Relaxed structures from a DFT study of these cases:
- a 2-atom Zn cluster on Si(111), with one H on each top Si atom
- a single Zn adatom on Si(111), with one H on each top Si atom
- a 3-atom Zn cluster on Si(111), with one H on each top Si atom
- a 4-atom Zn cluster on Si(111), with one H on each top Si atom
- a 5-atom Zn cluster on Si(111), with one H on each top Si atom
- a 6-atom Zn cluster on Si(111), with one H on each top Si atom

They can include metastable forms and reference structures, such as a clean host or a free molecule. Learned potentials proposed many of the starting structures, and made any amorphous part.

A slab (H18Si54Zn3), relaxed in r2SCAN+rVV10 with the first 27 atoms held:
75
Lattice="11.531 0 0 -5.7655 9.9861 0 0 0 28.5" pbc="T T F"
H 1.922 1.11 2
H 5.766 1.11 2
H 9.609 1.11 2
H 0 4.438 2
H 3.844 4.438 2
H 7.687 4.438 2
H -1.922 7.767 2
H 1.922 7.767 2
H 5.766 7.767 2
Si 1.922 1.11 3.496
Si 5.766 1.11 3.496
Si 9.609 1.11 3.496
Si 0 4.438 3.496
Si 3.844 4.438 3.496
Si 7.687 4.438 3.496
Si -1.922 7.767 3.496
Si 1.922 7.767 3.496
Si 5.766 7.767 3.496
Si 0 0 4.28
Si 3.844 0 4.28
Si 7.687 0 4.28
Si -1.922 3.329 4.28
Si 1.922 3.329 4.28
Si 5.766 3.329 4.28
Si -3.844 6.657 4.28
Si 0 6.657 4.28
Si 3.844 6.657 4.28
Si 0.001 -0.001 6.628
Si 7.688 -0.001 6.627
Si -1.92 3.328 6.628
Si 1.923 3.326 6.628
Si 5.767 3.329 6.63
Si -3.843 6.657 6.627
Si -0.002 6.657 6.623
Si 3.846 6.656 6.629
Si -1.92 9.984 6.625
Si 0.002 2.218 7.412
Si 3.846 2.215 7.41
Si 7.689 2.218 7.412
Si -1.921 5.547 7.409
Si 1.919 5.549 7.401
Si 5.769 5.548 7.42
Si -3.841 8.876 7.409
Si 0.002 8.874 7.409
Si 3.845 8.875 7.412
Si 1.913 5.551 9.747
Si 0.004 2.216 9.763
Si 3.849 2.206 9.761
Si 7.693 2.217 9.761
Si -1.92 5.547 9.758
Si 5.776 5.552 9.776
Si -3.837 8.877 9.757
Si 0.004 8.869 9.757
Si 3.845 8.875 9.761
Si 1.924 1.106 10.526
Si 5.776 1.1 10.518
Si 9.613 1.107 10.523
Si 0 4.435 10.519
Si 3.838 4.436 10.478
Si 7.697 4.433 10.529
Si -1.918 7.764 10.521
Si 1.927 7.763 10.523
Si 5.771 7.776 10.523
H 1.926 1.101 12.022
H 5.775 1.094 12.016
H 9.613 1.106 12.018
H 0.005 4.441 12.016
H 3.757 4.441 11.988
H 7.714 4.431 12.025
H -1.918 7.764 12.017
H 1.923 7.756 12.019
H 5.777 7.791 12.02
Zn 4.285 2.912 13.84
Zn 5.174 5.411 13.762
Zn 2.572 4.941 13.985

A slab (H18Si54Zn3), relaxed in r2SCAN+rVV10 with the first 27 atoms held:
75
Lattice="11.531 0 0 -5.7655 9.9861 0 0 0 28.5" pbc="T T F"
H 1.922 1.11 2
H 5.766 1.11 2
H 9.609 1.11 2
H 0 4.438 2
H 3.844 4.438 2
H 7.687 4.438 2
H -1.922 7.767 2
H 1.922 7.767 2
H 5.766 7.767 2
Si 1.922 1.11 3.496
Si 5.766 1.11 3.496
Si 9.609 1.11 3.496
Si 0 4.438 3.496
Si 3.844 4.438 3.496
Si 7.687 4.438 3.496
Si -1.922 7.767 3.496
Si 1.922 7.767 3.496
Si 5.766 7.767 3.496
Si 0 0 4.28
Si 3.844 0 4.28
Si 7.687 0 4.28
Si -1.922 3.329 4.28
Si 1.922 3.329 4.28
Si 5.766 3.329 4.28
Si -3.844 6.657 4.28
Si 0 6.657 4.28
Si 3.844 6.657 4.28
Si 0.001 0.001 6.626
Si 7.687 0 6.63
Si -1.922 3.329 6.629
Si 1.923 3.327 6.625
Si 5.766 3.329 6.629
Si -3.843 6.656 6.629
Si 0.001 6.656 6.63
Si 3.845 6.657 6.63
Si -1.923 9.985 6.626
Si 0.001 2.22 7.41
Si 3.844 2.217 7.409
Si 7.687 2.219 7.417
Si -1.921 5.548 7.416
Si 1.923 5.544 7.412
Si 5.766 5.548 7.416
Si -3.845 8.876 7.411
Si -0.002 8.876 7.413
Si 3.846 8.878 7.412
Si 0.004 2.222 9.76
Si 3.845 2.214 9.757
Si 7.686 2.22 9.77
Si -1.922 5.547 9.768
Si 1.924 5.537 9.763
Si 5.766 5.548 9.768
Si -3.848 8.878 9.761
Si -0.011 8.88 9.765
Si 3.853 8.884 9.764
Si 1.922 1.11 10.524
Si 5.764 1.111 10.532
Si 9.614 1.117 10.524
Si 0 4.438 10.531
Si 3.848 4.429 10.522
Si 7.687 4.439 10.531
Si -1.931 7.766 10.525
Si 1.923 7.766 10.481
Si 5.766 7.766 10.532
H 1.924 1.112 12.019
H 5.753 1.112 12.027
H 9.623 1.12 12.021
H 0.004 4.431 12.027
H 3.845 4.423 12.02
H 7.687 4.442 12.026
H -1.939 7.771 12.022
H 1.911 7.774 11.993
H 5.769 7.774 12.028
Zn 2.921 6.499 13.876
Zn 0.459 7.469 13.9
Zn 2.534 9.117 13.931

A slab (H18Si54Zn3), relaxed in PBEsol with the first 27 atoms held:
75
Lattice="11.531 0 0 -5.7655 9.9861 0 0 0 28.5" pbc="T T F"
H 1.922 1.11 2
H 5.766 1.11 2
H 9.609 1.11 2
H 0 4.438 2
H 3.844 4.438 2
H 7.687 4.438 2
H -1.922 7.767 2
H 1.922 7.767 2
H 5.766 7.767 2
Si 1.922 1.11 3.496
Si 5.766 1.11 3.496
Si 9.609 1.11 3.496
Si 0 4.438 3.496
Si 3.844 4.438 3.496
Si 7.687 4.438 3.496
Si -1.922 7.767 3.496
Si 1.922 7.767 3.496
Si 5.766 7.767 3.496
Si 0 0 4.28
Si 3.844 0 4.28
Si 7.687 0 4.28
Si -1.922 3.329 4.28
Si 1.922 3.329 4.28
Si 5.766 3.329 4.28
Si -3.844 6.657 4.28
Si 0 6.657 4.28
Si 3.844 6.657 4.28
Si 0 0.001 6.626
Si 3.846 0.001 6.623
Si 7.685 0.001 6.624
Si -1.922 3.329 6.626
Si 1.922 3.329 6.626
Si 5.766 3.326 6.624
Si -3.843 6.657 6.626
Si 0 6.657 6.626
Si 3.844 6.657 6.626
Si 0 2.219 7.409
Si 3.844 2.219 7.408
Si 7.687 2.219 7.408
Si -1.922 5.548 7.409
Si 1.922 5.548 7.409
Si 5.766 5.544 7.404
Si -3.84 8.879 7.402
Si 0 8.876 7.408
Si 3.84 8.878 7.403
Si -3.833 8.883 9.749
Si 0 2.22 9.758
Si 3.844 2.219 9.757
Si 7.686 2.219 9.757
Si -1.921 5.548 9.758
Si 1.921 5.548 9.758
Si 5.765 5.536 9.752
Si 0 8.877 9.757
Si 3.833 8.883 9.75
Si 1.922 1.112 10.517
Si 5.765 1.109 10.516
Si 9.609 1.112 10.517
Si 0 4.438 10.516
Si 3.841 4.437 10.518
Si 7.69 4.437 10.517
Si -1.92 7.766 10.517
Si 1.92 7.766 10.517
Si 5.766 7.768 10.458
H 1.922 1.097 12.027
H 5.765 1.11 12.023
H 9.608 1.098 12.027
H 0 4.438 12.023
H 3.853 4.442 12.027
H 7.678 4.443 12.027
H -1.933 7.774 12.027
H 1.932 7.774 12.027
H 5.768 7.775 11.991
Zn 5.782 6.214 13.738
Zn -4.445 8.536 13.765
Zn 4.422 8.504 13.758

A slab (H18Si54Zn3), relaxed in rev-vdW-DF2 with the first 27 atoms held:
75
Lattice="11.531 0 0 -5.7655 9.9861 0 0 0 28.5" pbc="T T F"
H 1.922 1.11 2
H 5.766 1.11 2
H 9.609 1.11 2
H 0 4.438 2
H 3.844 4.438 2
H 7.687 4.438 2
H -1.922 7.767 2
H 1.922 7.767 2
H 5.766 7.767 2
Si 1.922 1.11 3.496
Si 5.766 1.11 3.496
Si 9.609 1.11 3.496
Si 0 4.438 3.496
Si 3.844 4.438 3.496
Si 7.687 4.438 3.496
Si -1.922 7.767 3.496
Si 1.922 7.767 3.496
Si 5.766 7.767 3.496
Si 0 0 4.28
Si 3.844 0 4.28
Si 7.687 0 4.28
Si -1.922 3.329 4.28
Si 1.922 3.329 4.28
Si 5.766 3.329 4.28
Si -3.844 6.657 4.28
Si 0 6.657 4.28
Si 3.844 6.657 4.28
Si 0 0 6.638
Si 3.845 0.001 6.635
Si 7.686 0.001 6.635
Si -1.922 3.329 6.636
Si 1.922 3.329 6.636
Si 5.766 3.328 6.635
Si -3.844 6.658 6.638
Si 0 6.658 6.636
Si 3.844 6.658 6.638
Si 0 2.219 7.43
Si 3.844 2.219 7.429
Si 7.687 2.219 7.43
Si -1.922 5.548 7.43
Si 1.922 5.548 7.43
Si 5.765 5.545 7.43
Si -3.841 8.878 7.43
Si 0 8.877 7.429
Si 3.841 8.878 7.43
Si 0 2.22 9.787
Si 3.845 2.219 9.787
Si 7.686 2.219 9.788
Si -1.921 5.548 9.788
Si 1.921 5.548 9.788
Si 5.766 5.542 9.787
Si -3.838 8.88 9.787
Si 0 8.878 9.787
Si 3.838 8.88 9.787
Si 5.765 7.767 10.53
Si 1.922 1.113 10.557
Si 5.765 1.11 10.56
Si 9.609 1.113 10.557
Si 0 4.439 10.558
Si 3.841 4.437 10.557
Si 7.69 4.437 10.557
Si -1.919 7.766 10.557
Si 1.919 7.766 10.557
H 5.764 7.766 12.046
H 1.923 1.112 12.064
H 5.765 1.11 12.066
H 9.608 1.112 12.064
H 0 4.439 12.064
H 3.842 4.437 12.064
H 7.688 4.437 12.064
H -1.919 7.768 12.064
H 1.919 7.767 12.064
Zn 5.774 6.114 14.115
Zn -4.33 8.597 14.127
Zn 4.337 8.59 14.124

A slab (H18Si54Zn4), relaxed in r2SCAN+rVV10 with the first 27 atoms held:
76
Lattice="11.531 0 0 -5.7655 9.9861 0 0 0 28.5" pbc="T T F"
H 1.922 1.11 2
H 5.766 1.11 2
H 9.609 1.11 2
H 0 4.438 2
H 3.844 4.438 2
H 7.687 4.438 2
H -1.922 7.767 2
H 1.922 7.767 2
H 5.766 7.767 2
Si 1.922 1.11 3.496
Si 5.766 1.11 3.496
Si 9.609 1.11 3.496
Si 0 4.438 3.496
Si 3.844 4.438 3.496
Si 7.687 4.438 3.496
Si -1.922 7.767 3.496
Si 1.922 7.767 3.496
Si 5.766 7.767 3.496
Si 0 0 4.28
Si 3.844 0 4.28
Si 7.687 0 4.28
Si -1.922 3.329 4.28
Si 1.922 3.329 4.28
Si 5.766 3.329 4.28
Si -3.844 6.657 4.28
Si 0 6.657 4.28
Si 3.844 6.657 4.28
Si 3.84 0.004 6.633
Si 11.525 0 6.636
Si 1.921 3.33 6.633
Si 5.764 3.331 6.63
Si 9.605 3.331 6.63
Si -0.002 6.659 6.634
Si 3.84 6.661 6.636
Si 7.684 6.657 6.63
Si 1.919 9.985 6.636
Si -0.006 2.224 7.42
Si 3.843 2.225 7.426
Si 7.682 2.221 7.422
Si 1.917 5.549 7.427
Si -1.928 5.55 7.423
Si 5.76 5.55 7.423
Si -3.849 8.877 7.421
Si -0.008 8.88 7.427
Si 3.837 8.879 7.443
Si -0.014 2.23 9.774
Si 3.846 2.232 9.781
Si 7.673 2.226 9.776
Si 1.91 5.548 9.782
Si 5.755 5.547 9.777
Si -1.934 5.55 9.777
Si -3.854 8.87 9.775
Si -0.016 8.882 9.782
Si 3.826 8.877 9.809
Si 1.914 1.115 10.497
Si 9.595 1.124 10.544
Si 7.675 4.444 10.549
Si 5.757 1.114 10.556
Si -0.016 4.447 10.554
Si 3.831 4.449 10.559
Si -1.935 7.767 10.552
Si 1.892 7.763 10.556
Si 5.756 7.764 10.552
H 1.891 1.1 12.009
H 9.582 1.15 12.045
H -0.027 4.448 12.049
H 7.672 4.445 12.045
H -1.94 7.761 12.048
H 5.762 1.121 12.052
H 3.832 4.452 12.056
H 5.769 7.744 12.052
H 1.867 7.751 12.053
Zn 3.974 9.132 13.679
Zn 0.507 0.368 13.776
Zn 3.112 0.285 13.907
Zn 1.861 2.585 13.882

A slab (H18Si54Zn4), relaxed in r2SCAN+rVV10 with the first 27 atoms held:
76
Lattice="11.531 0 0 -5.7655 9.9861 0 0 0 28.5" pbc="T T F"
H 1.922 1.11 2
H 5.766 1.11 2
H 9.609 1.11 2
H 0 4.438 2
H 3.844 4.438 2
H 7.687 4.438 2
H -1.922 7.767 2
H 1.922 7.767 2
H 5.766 7.767 2
Si 1.922 1.11 3.496
Si 5.766 1.11 3.496
Si 9.609 1.11 3.496
Si 0 4.438 3.496
Si 3.844 4.438 3.496
Si 7.687 4.438 3.496
Si -1.922 7.767 3.496
Si 1.922 7.767 3.496
Si 5.766 7.767 3.496
Si 0 0 4.28
Si 3.844 0 4.28
Si 7.687 0 4.28
Si -1.922 3.329 4.28
Si 1.922 3.329 4.28
Si 5.766 3.329 4.28
Si -3.844 6.657 4.28
Si 0 6.657 4.28
Si 3.844 6.657 4.28
Si 3.841 0.002 6.63
Si 7.687 0.003 6.635
Si 11.526 0.001 6.636
Si 1.921 3.328 6.633
Si 5.761 3.33 6.633
Si 9.606 3.33 6.634
Si -3.844 6.66 6.63
Si -0.004 6.66 6.629
Si 3.841 6.663 6.635
Si -0.003 2.222 7.427
Si 3.839 2.218 7.43
Si 7.68 2.224 7.428
Si -1.926 5.551 7.423
Si 1.915 5.551 7.417
Si 5.764 5.553 7.42
Si -3.847 8.88 7.422
Si -0.005 8.88 7.42
Si 3.838 8.881 7.444
Si -0.006 2.228 9.782
Si 3.835 2.213 9.789
Si 7.675 2.23 9.783
Si -1.929 5.556 9.776
Si 1.905 5.554 9.768
Si 5.767 5.559 9.773
Si -3.847 8.887 9.775
Si -0.012 8.884 9.773
Si 3.834 8.89 9.809
Si 3.835 4.448 10.498
Si -1.932 7.775 10.547
Si 1.901 7.769 10.544
Si 5.764 7.776 10.549
Si 1.905 1.115 10.561
Si 5.759 1.111 10.557
Si 9.598 1.135 10.557
Si -0.013 4.448 10.551
Si 7.682 4.449 10.551
H -0.017 4.458 12.047
H 3.824 4.511 12.011
H 7.685 4.459 12.047
H -1.933 7.777 12.043
H 1.869 7.761 12.044
H 5.791 7.772 12.049
H 1.9 1.108 12.057
H 5.759 1.098 12.052
H 9.596 1.165 12.054
Zn 3.776 8.632 13.735
Zn 3.875 5.997 13.821
Zn 2.564 3.727 13.888
Zn 5.193 3.736 13.859

A slab (H18Si54Zn4), relaxed in r2SCAN+rVV10 with the first 27 atoms held:
76
Lattice="11.531 0 0 -5.7655 9.9861 0 0 0 28.5" pbc="T T F"
H 1.922 1.11 2
H 5.766 1.11 2
H 9.609 1.11 2
H 0 4.438 2
H 3.844 4.438 2
H 7.687 4.438 2
H -1.922 7.767 2
H 1.922 7.767 2
H 5.766 7.767 2
Si 1.922 1.11 3.496
Si 5.766 1.11 3.496
Si 9.609 1.11 3.496
Si 0 4.438 3.496
Si 3.844 4.438 3.496
Si 7.687 4.438 3.496
Si -1.922 7.767 3.496
Si 1.922 7.767 3.496
Si 5.766 7.767 3.496
Si 0 0 4.28
Si 3.844 0 4.28
Si 7.687 0 4.28
Si -1.922 3.329 4.28
Si 1.922 3.329 4.28
Si 5.766 3.329 4.28
Si -3.844 6.657 4.28
Si 0 6.657 4.28
Si 3.844 6.657 4.28
Si -0.001 0.001 6.632
Si 3.839 0.001 6.632
Si 7.683 0.004 6.627
Si 1.919 3.33 6.632
Si 5.763 3.329 6.631
Si 9.607 3.331 6.632
Si -0.003 6.658 6.631
Si 3.84 6.658 6.631
Si 7.684 6.66 6.633
Si -0.005 2.222 7.425
Si 3.839 2.221 7.425
Si 7.683 2.222 7.424
Si 5.761 5.549 7.423
Si -1.927 5.551 7.425
Si 1.917 5.55 7.426
Si -3.848 8.879 7.432
Si -0.003 8.88 7.419
Si 3.836 8.881 7.414
Si -0.009 2.224 9.779
Si 3.838 2.224 9.779
Si 7.681 2.221 9.778
Si 5.757 5.549 9.775
Si -1.928 5.552 9.779
Si 1.915 5.552 9.779
Si -3.851 8.879 9.79
Si -0.003 8.882 9.769
Si 3.83 8.883 9.761
Si 1.913 1.118 10.545
Si 5.757 1.113 10.545
Si 9.601 1.111 10.544
Si -0.009 4.444 10.547
Si 3.835 4.444 10.548
Si 7.678 4.442 10.54
Si -1.921 7.774 10.541
Si 1.914 7.774 10.541
Si 5.743 7.772 10.527
H 1.91 1.121 12.045
H 5.754 1.11 12.04
H 9.6 1.104 12.039
H -0.013 4.445 12.043
H 3.836 4.447 12.043
H 7.676 4.446 12.04
H -1.898 7.776 12.037
H 1.917 7.781 12.036
H 5.701 7.774 12.022
Zn 7.741 6.469 14.11
Zn -4.132 9.035 14.194
Zn 5.482 7.444 14.922
Zn -3.928 7.679 16.442

A slab (H18Si54Zn4), relaxed in r2SCAN+rVV10 with the first 27 atoms held:
76
Lattice="11.531 0 0 -5.7655 9.9861 0 0 0 28.5" pbc="T T F"
H 1.922 1.11 2
H 5.766 1.11 2
H 9.609 1.11 2
H 0 4.438 2
H 3.844 4.438 2
H 7.687 4.438 2
H -1.922 7.767 2
H 1.922 7.767 2
H 5.766 7.767 2
Si 1.922 1.11 3.496
Si 5.766 1.11 3.496
Si 9.609 1.11 3.496
Si 0 4.438 3.496
Si 3.844 4.438 3.496
Si 7.687 4.438 3.496
Si -1.922 7.767 3.496
Si 1.922 7.767 3.496
Si 5.766 7.767 3.496
Si 0 0 4.28
Si 3.844 0 4.28
Si 7.687 0 4.28
Si -1.922 3.329 4.28
Si 1.922 3.329 4.28
Si 5.766 3.329 4.28
Si -3.844 6.657 4.28
Si 0 6.657 4.28
Si 3.844 6.657 4.28
Si 0.002 0.002 6.63
Si 3.844 0 6.628
Si -1.918 3.327 6.629
Si 1.921 3.327 6.63
Si 5.765 3.331 6.628
Si 0.003 6.658 6.623
Si 3.845 6.657 6.626
Si 7.686 6.657 6.628
Si 1.922 9.983 6.623
Si 0.001 2.218 7.428
Si 3.846 2.22 7.415
Si 7.687 2.216 7.402
Si -1.919 5.55 7.404
Si 1.923 5.548 7.408
Si 5.765 5.549 7.419
Si -3.843 8.875 7.415
Si 0.001 8.876 7.408
Si 3.844 8.876 7.407
Si 7.685 2.209 9.749
Si 0.004 2.217 9.788
Si 3.847 2.22 9.765
Si -1.914 5.555 9.752
Si 1.927 5.551 9.756
Si 5.757 5.553 9.775
Si -3.842 8.873 9.766
Si 0.003 8.875 9.755
Si 3.843 8.872 9.755
Si 1.934 1.103 10.532
Si 5.766 1.104 10.523
Si 9.602 1.103 10.519
Si 0.004 4.447 10.52
Si 3.839 4.436 10.533
Si 7.694 4.434 10.475
Si -1.916 7.769 10.525
Si 1.922 7.767 10.521
Si 5.764 7.774 10.533
H 1.953 1.092 12.028
H 5.774 1.093 12.019
H 9.581 1.085 12.019
H 3.825 4.44 12.029
H 7.759 4.385 11.99
H 0.01 4.474 12.02
H -1.903 7.765 12.021
H 1.924 7.766 12.016
H 5.752 7.786 12.028
Zn -0.254 2.362 13.751
Zn 6.38 3.693 13.836
Zn 8.994 3.693 13.811
Zn 7.698 5.963 13.824

A slab (H18Si54Zn4), relaxed in r2SCAN+rVV10 with the first 27 atoms held:
76
Lattice="11.531 0 0 -5.7655 9.9861 0 0 0 28.5" pbc="T T F"
H 1.922 1.11 2
H 5.766 1.11 2
H 9.609 1.11 2
H 0 4.438 2
H 3.844 4.438 2
H 7.687 4.438 2
H -1.922 7.767 2
H 1.922 7.767 2
H 5.766 7.767 2
Si 1.922 1.11 3.496
Si 5.766 1.11 3.496
Si 9.609 1.11 3.496
Si 0 4.438 3.496
Si 3.844 4.438 3.496
Si 7.687 4.438 3.496
Si -1.922 7.767 3.496
Si 1.922 7.767 3.496
Si 5.766 7.767 3.496
Si 0 0 4.28
Si 3.844 0 4.28
Si 7.687 0 4.28
Si -1.922 3.329 4.28
Si 1.922 3.329 4.28
Si 5.766 3.329 4.28
Si -3.844 6.657 4.28
Si 0 6.657 4.28
Si 3.844 6.657 4.28
Si 3.844 0.002 6.629
Si 1.924 3.328 6.628
Si 5.766 3.329 6.626
Si 9.608 3.329 6.625
Si 0 6.657 6.629
Si 3.842 6.659 6.631
Si 7.687 6.655 6.625
Si 1.923 9.984 6.631
Si 5.762 9.984 6.631
Si -0.001 2.221 7.406
Si 3.847 2.221 7.415
Si 7.687 2.219 7.408
Si -1.922 5.547 7.409
Si 1.922 5.546 7.414
Si 5.765 5.548 7.409
Si -3.843 8.874 7.406
Si -0.002 8.877 7.414
Si 3.843 8.876 7.43
Si -0.007 2.226 9.755
Si 3.853 2.224 9.769
Si 7.682 2.222 9.757
Si -1.925 5.546 9.758
Si 1.92 5.543 9.765
Si 5.765 5.544 9.759
Si -3.842 8.866 9.755
Si -0.005 8.877 9.765
Si 3.838 8.874 9.792
Si 1.92 1.108 10.474
Si 5.769 1.107 10.532
Si 9.605 1.119 10.52
Si -0.004 4.441 10.526
Si 3.844 4.442 10.531
Si 7.687 4.438 10.522
Si -1.922 7.762 10.525
Si 1.908 7.758 10.53
Si 5.771 7.76 10.525
H 1.874 1.08 11.989
H 5.78 1.114 12.028
H 9.596 1.142 12.022
H -0.013 4.44 12.022
H 3.855 4.449 12.027
H 7.687 4.437 12.018
H 1.884 7.744 12.027
H 5.793 7.74 12.025
H -1.926 7.753 12.021
Zn 4.007 9.068 13.712
Zn 0.54 0.346 13.773
Zn 3.151 0.286 13.861
Zn 1.884 2.582 13.853

A slab (H18Si54Zn4), relaxed in r2SCAN+rVV10 with the first 27 atoms held:
76
Lattice="11.531 0 0 -5.7655 9.9861 0 0 0 28.5" pbc="T T F"
H 1.922 1.11 2
H 5.766 1.11 2
H 9.609 1.11 2
H 0 4.438 2
H 3.844 4.438 2
H 7.687 4.438 2
H -1.922 7.767 2
H 1.922 7.767 2
H 5.766 7.767 2
Si 1.922 1.11 3.496
Si 5.766 1.11 3.496
Si 9.609 1.11 3.496
Si 0 4.438 3.496
Si 3.844 4.438 3.496
Si 7.687 4.438 3.496
Si -1.922 7.767 3.496
Si 1.922 7.767 3.496
Si 5.766 7.767 3.496
Si 0 0 4.28
Si 3.844 0 4.28
Si 7.687 0 4.28
Si -1.922 3.329 4.28
Si 1.922 3.329 4.28
Si 5.766 3.329 4.28
Si -3.844 6.657 4.28
Si 0 6.657 4.28
Si 3.844 6.657 4.28
Si 0.001 0 6.627
Si 3.845 0 6.628
Si -1.92 3.328 6.628
Si 1.923 3.328 6.628
Si 5.766 3.331 6.629
Si -3.844 6.656 6.63
Si 0.001 6.656 6.628
Si 3.846 6.655 6.629
Si 1.92 9.985 6.622
Si 0.002 2.219 7.413
Si 3.845 2.219 7.412
Si 7.688 2.216 7.403
Si -1.921 5.547 7.412
Si 1.924 5.547 7.413
Si 5.768 5.547 7.424
Si -3.842 8.876 7.411
Si 0.001 8.876 7.41
Si 3.841 8.877 7.401
Si 7.69 2.212 9.749
Si 3.84 8.879 9.745
Si 0.003 2.217 9.764
Si 3.846 2.217 9.763
Si -1.917 5.544 9.762
Si 1.924 5.547 9.764
Si 5.77 5.548 9.781
Si -3.842 8.878 9.761
Si 0.006 8.877 9.76
Si 1.925 1.109 10.526
Si 5.77 1.109 10.52
Si 9.61 1.107 10.517
Si 0.004 4.436 10.525
Si 3.844 4.435 10.525
Si 7.696 4.424 10.515
Si -1.917 7.767 10.511
Si 1.927 7.767 10.52
Si 5.759 7.779 10.511
H 1.926 1.104 12.021
H 5.776 1.111 12.016
H 9.604 1.1 12.012
H 0.001 4.439 12.021
H 3.839 4.43 12.024
H 7.714 4.388 12.012
H -1.922 7.764 12.016
H 1.933 7.772 12.016
H 5.732 7.819 12.006
Zn 5.861 5.599 13.964
Zn -3.495 6.974 13.993
Zn 5.945 7.847 15.234
Zn 7.221 5.804 16.171

A slab (H18Si54Zn4), relaxed in r2SCAN+rVV10 with the first 27 atoms held:
76
Lattice="11.531 0 0 -5.7655 9.9861 0 0 0 28.5" pbc="T T F"
H 1.922 1.11 2
H 5.766 1.11 2
H 9.609 1.11 2
H 0 4.438 2
H 3.844 4.438 2
H 7.687 4.438 2
H -1.922 7.767 2
H 1.922 7.767 2
H 5.766 7.767 2
Si 1.922 1.11 3.496
Si 5.766 1.11 3.496
Si 9.609 1.11 3.496
Si 0 4.438 3.496
Si 3.844 4.438 3.496
Si 7.687 4.438 3.496
Si -1.922 7.767 3.496
Si 1.922 7.767 3.496
Si 5.766 7.767 3.496
Si 0 0 4.28
Si 3.844 0 4.28
Si 7.687 0 4.28
Si -1.922 3.329 4.28
Si 1.922 3.329 4.28
Si 5.766 3.329 4.28
Si -3.844 6.657 4.28
Si 0 6.657 4.28
Si 3.844 6.657 4.28
Si 0.001 0 6.629
Si 3.844 -0.001 6.629
Si 7.687 -0.001 6.628
Si -1.921 3.329 6.631
Si 1.923 3.328 6.628
Si 5.766 3.328 6.628
Si -3.841 6.656 6.63
Si -0.002 6.656 6.63
Si 3.844 6.66 6.623
Si 0.001 2.219 7.413
Si 3.844 2.218 7.414
Si 7.688 2.218 7.412
Si -1.921 5.546 7.424
Si 1.924 5.549 7.404
Si 5.763 5.549 7.402
Si -3.843 8.876 7.413
Si 0 8.876 7.413
Si 3.844 8.876 7.41
Si 5.76 5.55 9.747
Si 0.004 2.219 9.764
Si 3.845 2.218 9.766
Si 7.686 2.217 9.763
Si -1.921 5.544 9.782
Si 1.929 5.55 9.75
Si -3.843 8.876 9.765
Si 0.002 8.876 9.765
Si 3.845 8.871 9.761
Si 1.923 1.108 10.526
Si 5.766 1.108 10.527
Si 9.611 1.106 10.513
Si 0.015 4.439 10.518
Si 3.846 4.439 10.518
Si 7.673 4.438 10.512
Si -1.92 7.769 10.526
Si 1.923 7.764 10.522
Si 5.767 7.763 10.522
H 1.92 1.109 12.022
H 5.77 1.109 12.023
H 9.612 1.111 12.017
H 0.055 4.442 12.013
H 3.848 4.448 12.014
H 7.626 4.441 12.007
H -1.92 7.774 12.026
H 1.924 7.757 12.018
H 5.766 7.755 12.018
Zn 9.633 2.946 13.96
Zn -2.04 5.518 14.063
Zn 7.634 4.078 15.142
Zn -1.55 4.169 16.242

A slab (H18Si54Zn4), relaxed in PBEsol with the first 27 atoms held:
76
Lattice="11.531 0 0 -5.7655 9.9861 0 0 0 28.5" pbc="T T F"
H 1.922 1.11 2
H 5.766 1.11 2
H 9.609 1.11 2
H 0 4.438 2
H 3.844 4.438 2
H 7.687 4.438 2
H -1.922 7.767 2
H 1.922 7.767 2
H 5.766 7.767 2
Si 1.922 1.11 3.496
Si 5.766 1.11 3.496
Si 9.609 1.11 3.496
Si 0 4.438 3.496
Si 3.844 4.438 3.496
Si 7.687 4.438 3.496
Si -1.922 7.767 3.496
Si 1.922 7.767 3.496
Si 5.766 7.767 3.496
Si 0 0 4.28
Si 3.844 0 4.28
Si 7.687 0 4.28
Si -1.922 3.329 4.28
Si 1.922 3.329 4.28
Si 5.766 3.329 4.28
Si -3.844 6.657 4.28
Si 0 6.657 4.28
Si 3.844 6.657 4.28
Si 0.004 0 6.627
Si 3.841 0.001 6.628
Si -1.918 3.328 6.623
Si 1.922 3.326 6.626
Si 5.762 3.334 6.628
Si 3.856 6.65 6.629
Si 0.005 6.661 6.618
Si 7.682 6.655 6.632
Si 1.923 9.977 6.612
Si 0.001 2.218 7.414
Si 3.844 2.22 7.415
Si 7.686 2.209 7.371
Si 1.925 5.549 7.395
Si -1.916 5.553 7.392
Si -3.844 8.873 7.419
Si 0.001 8.878 7.398
Si 3.845 8.873 7.392
Si 5.772 5.543 7.456
Si 7.684 2.211 9.702
Si -1.913 5.555 9.735
Si 1.928 5.555 9.738
Si 0.006 8.883 9.741
Si 3.843 8.871 9.735
Si 0 2.218 9.767
Si 3.844 2.217 9.767
Si 5.778 5.536 9.836
Si -3.843 8.874 9.774
Si 1.922 1.109 10.53
Si 5.776 1.114 10.507
Si 9.595 1.106 10.487
Si 0.005 4.448 10.496
Si 3.827 4.434 10.532
Si 7.731 4.409 10.506
Si -1.909 7.77 10.512
Si 1.923 7.77 10.502
Si 5.757 7.778 10.534
H 1.916 1.114 12.04
H 5.801 1.111 12.016
H 9.582 1.121 12.006
H 8.162 4.045 11.98
H 0 4.445 12.015
H 3.765 4.433 12.042
H -1.869 7.777 12.022
H 1.928 7.767 12.009
H 5.704 7.847 12.042
Zn 7.578 6.165 12.996
Zn 6.186 3.96 13.253
Zn -0.643 2.585 13.592
Zn 8.712 4.016 13.856
